Relaxed structures: Fm-3m ZrO2(110) on R-3m RbDyO2(10-14)

3 cells of ZrO2(110) on 2 of RbDyO2(10-14), with [1-10] along [1-210]; the film is strained by −0.1% and −3.5% in the plane and +2.3% along its normal. The learned potential PET-MAD placed the film on the substrate, for up to three pairs of terminations. DFT then relaxed up to 6 Å on each side of the interface, with the rest of the substrate held and the rest of the film rigid, and the same atoms of each slab alone.

The interface (16 Dy, 98 O, 16 Rb and 33 Zr atoms), relaxed in r2SCAN+rVV10:
163
Lattice="3.4664 0 0 0 15.2262 0 0 0 53.76" pbc="T T F"
Rb 1.742 4.134 7.287
Rb 1.742 11.747 7.287
O 3.462 6.509 7.575
O 3.462 14.122 7.575
Dy 1.731 0.283 7.836
Dy 1.731 7.896 7.836
O 3.464 1.851 7.943
O 3.464 9.465 7.943
O 1.732 0.466 10.012
O 1.732 8.079 10.012
Dy 3.465 2.004 10.22
Rb 0.003 5.701 10.224
Dy 3.465 9.617 10.22
Rb 0.003 13.315 10.224
O 1.732 3.46 10.505
O 1.732 11.073 10.505
O 0 2.028 12.557
O 0 9.642 12.557
Dy 1.733 3.528 12.807
Rb 1.733 7.334 12.807
Dy 1.733 11.141 12.807
Rb 1.733 14.948 12.807
O 0 5.027 13.056
O 0 12.64 13.056
O 1.733 3.607 15.111
O 1.733 11.22 15.111
Rb 0 1.3 15.361
Dy 0 5.106 15.361
Rb 0 8.913 15.361
Dy 0 12.719 15.361
O 1.733 6.606 15.61
O 1.733 14.219 15.61
O 0 5.185 17.665
O 0 12.798 17.665
Rb 1.733 2.878 17.914
Dy 1.733 6.685 17.914
Rb 1.733 10.491 17.914
Dy 1.733 14.298 17.914
O 0 0.571 18.164
O 0 8.184 18.164
O 1.733 6.763 20.218
O 1.733 14.377 20.218
Dy 0 0.65 20.468
Rb 0 4.456 20.468
Dy 0 8.263 20.468
Rb 0 12.069 20.468
O 1.733 2.149 20.717
O 1.733 9.762 20.717
O 0 8.352 22.711
O 0 0.726 22.796
Rb 1.734 6.026 22.904
Dy 1.734 2.214 23.029
Dy 1.734 9.848 22.984
Rb 1.734 13.604 23.197
O 0.001 3.621 23.331
O 0.001 11.338 23.325
O 1.734 9.793 25.216
O 1.734 5.44 25.449
Rb 0.001 7.614 25.396
Dy 0.001 4.132 25.634
Rb 0.003 0.028 25.738
Dy 0.001 11.124 25.656
O 1.734 2.459 25.892
O 1.734 12.654 26.029
O 0.001 3.731 27.86
O 0.001 11.351 27.924
O 0.001 1.199 28.048
O 0.001 8.778 27.962
O 0.001 13.904 28.046
Zr 1.734 2.47 28.066
O 0.001 6.304 28.076
Zr 1.734 12.76 28.127
Zr 1.734 7.578 28.363
Zr 0.001 4.994 29.743
Zr 0.001 10.175 29.67
O 1.734 3.851 29.76
O 1.735 11.492 29.818
Zr 0.001 15.213 29.774
O 1.735 1.35 29.887
O 1.735 8.94 29.891
O 1.735 14.019 29.921
O 1.735 6.394 29.955
O 0.001 0.915 31.731
O 0.001 3.48 31.678
O 0.001 5.96 31.723
O 0.001 11.05 31.671
Zr 1.734 2.343 31.77
Zr 1.735 7.431 31.833
O 0.001 8.534 31.771
Zr 1.734 12.519 31.759
O 0.001 13.628 31.766
O 1.735 1.142 33.571
O 1.734 3.643 33.572
Zr 0.002 4.93 33.571
O 1.735 6.218 33.571
O 1.734 8.718 33.572
Zr 0.002 10.006 33.571
O 1.735 11.293 33.571
O 1.734 13.793 33.572
Zr 0.002 15.081 33.571
O 0.001 1.105 35.409
Zr 1.735 2.393 35.409
O 0.002 3.68 35.409
O 0.001 6.18 35.409
Zr 1.735 7.468 35.409
O 0.002 8.755 35.409
O 0.001 11.256 35.409
Zr 1.735 12.543 35.409
O 0.002 13.831 35.409
O 1.735 1.142 37.246
O 1.734 3.643 37.247
Zr 0.002 4.93 37.247
O 1.735 6.218 37.246
O 1.734 8.718 37.247
Zr 0.002 10.006 37.247
O 1.735 11.293 37.246
O 1.734 13.793 37.247
Zr 0.002 15.081 37.247
O 0.001 1.105 39.084
Zr 1.735 2.393 39.084
O 0.002 3.68 39.084
O 0.001 6.18 39.084
Zr 1.735 7.468 39.084
O 0.002 8.755 39.084
O 0.001 11.256 39.084
Zr 1.735 12.543 39.084
O 0.002 13.831 39.084
O 1.735 1.142 40.922
O 1.734 3.643 40.922
Zr 0.002 4.93 40.922
O 1.735 6.218 40.922
O 1.734 8.718 40.922
Zr 0.002 10.006 40.922
O 1.735 11.293 40.922
O 1.734 13.793 40.922
Zr 0.002 15.081 40.922
O 0.002 1.11 42.748
Zr 1.735 2.392 42.676
O 0.002 3.676 42.748
O 0.002 6.185 42.748
Zr 1.735 7.467 42.676
O 0.002 8.751 42.748
O 0.002 11.26 42.748
Zr 1.735 12.543 42.676
O 0.002 13.827 42.748
O 1.736 1.129 44.582
O 1.735 3.649 44.583
O 1.736 6.205 44.582
O 1.735 8.724 44.583
O 1.736 11.28 44.582
O 1.735 13.8 44.583
Zr 0.003 4.928 44.774
Zr 0.003 10.004 44.774
Zr 0.003 15.079 44.774
Zr 1.735 2.39 46.192
Zr 1.735 7.466 46.192
Zr 1.735 12.541 46.192
O 0.001 1.154 46.472
O 0.002 3.631 46.471
O 0.001 6.23 46.472
O 0.002 8.706 46.471
O 0.001 11.305 46.472
O 0.002 13.782 46.471

The strained slab of Fm-3m ZrO2(110) alone (66 O and 33 Zr atoms), relaxed in r2SCAN+rVV10:
99
Lattice="3.4664 0 0 0 15.2262 0 0 0 32" pbc="T T F"
O 0.002 4.108 6.701
O 0.002 9.183 6.701
O 0.001 14.258 6.701
O 0.001 1.645 6.779
O 0.002 6.72 6.779
O 0.002 11.796 6.779
Zr 1.735 2.939 7.053
Zr 1.735 8.015 7.053
Zr 1.735 13.09 7.053
Zr 0.001 0.352 8.38
Zr 0.002 5.427 8.38
Zr 0.002 10.503 8.38
O 1.735 4.25 8.618
O 1.735 9.325 8.618
O 1.735 14.4 8.618
O 1.735 1.709 8.676
O 1.735 6.784 8.677
O 1.735 11.86 8.676
O 0.001 0.918 10.51
O 0.001 5.993 10.51
O 0.001 11.069 10.51
O 0.001 3.476 10.635
O 0.001 8.552 10.635
O 0.001 13.627 10.635
Zr 1.734 2.395 10.692
Zr 1.734 7.471 10.692
Zr 1.734 12.546 10.691
O 1.735 1.167 12.418
O 1.734 3.668 12.418
Zr 0.001 4.956 12.418
O 1.735 6.243 12.418
O 1.734 8.743 12.418
Zr 0.001 10.031 12.418
O 1.735 11.318 12.418
O 1.734 13.819 12.418
Zr 0.001 15.106 12.418
O 0.001 1.13 14.256
Zr 1.734 2.418 14.255
O 0.001 3.705 14.255
O 0.001 6.206 14.256
Zr 1.734 7.493 14.255
O 0.001 8.78 14.255
O 0.001 11.281 14.256
Zr 1.734 12.569 14.255
O 0.001 13.856 14.255
O 1.735 1.167 16.093
O 1.734 3.668 16.093
Zr 0.001 4.956 16.093
O 1.735 6.243 16.093
O 1.734 8.743 16.093
Zr 0.001 10.031 16.093
O 1.735 11.318 16.093
O 1.734 13.819 16.093
Zr 0.001 15.106 16.093
O 0.001 1.13 17.931
Zr 1.734 2.418 17.931
O 0.001 3.705 17.93
O 0.001 6.206 17.931
Zr 1.734 7.493 17.931
O 0.001 8.78 17.93
O 0.001 11.281 17.931
Zr 1.734 12.569 17.931
O 0.001 13.856 17.93
O 1.735 1.167 19.768
O 1.734 3.668 19.769
Zr 0.001 4.956 19.768
O 1.735 6.243 19.768
O 1.734 8.743 19.769
Zr 0.001 10.031 19.768
O 1.735 11.318 19.768
O 1.734 13.819 19.769
Zr 0.001 15.106 19.768
Zr 1.735 2.417 21.522
Zr 1.735 7.492 21.522
Zr 1.735 12.568 21.522
O 0.001 1.135 21.595
O 0.002 3.701 21.594
O 0.001 6.21 21.595
O 0.002 8.777 21.594
O 0.001 11.286 21.595
O 0.002 13.852 21.594
O 1.736 1.155 23.429
O 1.735 3.674 23.429
O 1.736 6.23 23.429
O 1.735 8.749 23.429
O 1.736 11.306 23.429
O 1.735 13.825 23.429
Zr 0.003 4.954 23.621
Zr 0.003 10.029 23.621
Zr 0.003 15.104 23.621
Zr 1.735 2.416 25.038
Zr 1.735 7.491 25.038
Zr 1.735 12.566 25.038
O 0.001 1.179 25.319
O 0.001 3.656 25.318
O 0.001 6.255 25.319
O 0.001 8.732 25.318
O 0.001 11.33 25.319
O 0.001 13.807 25.318
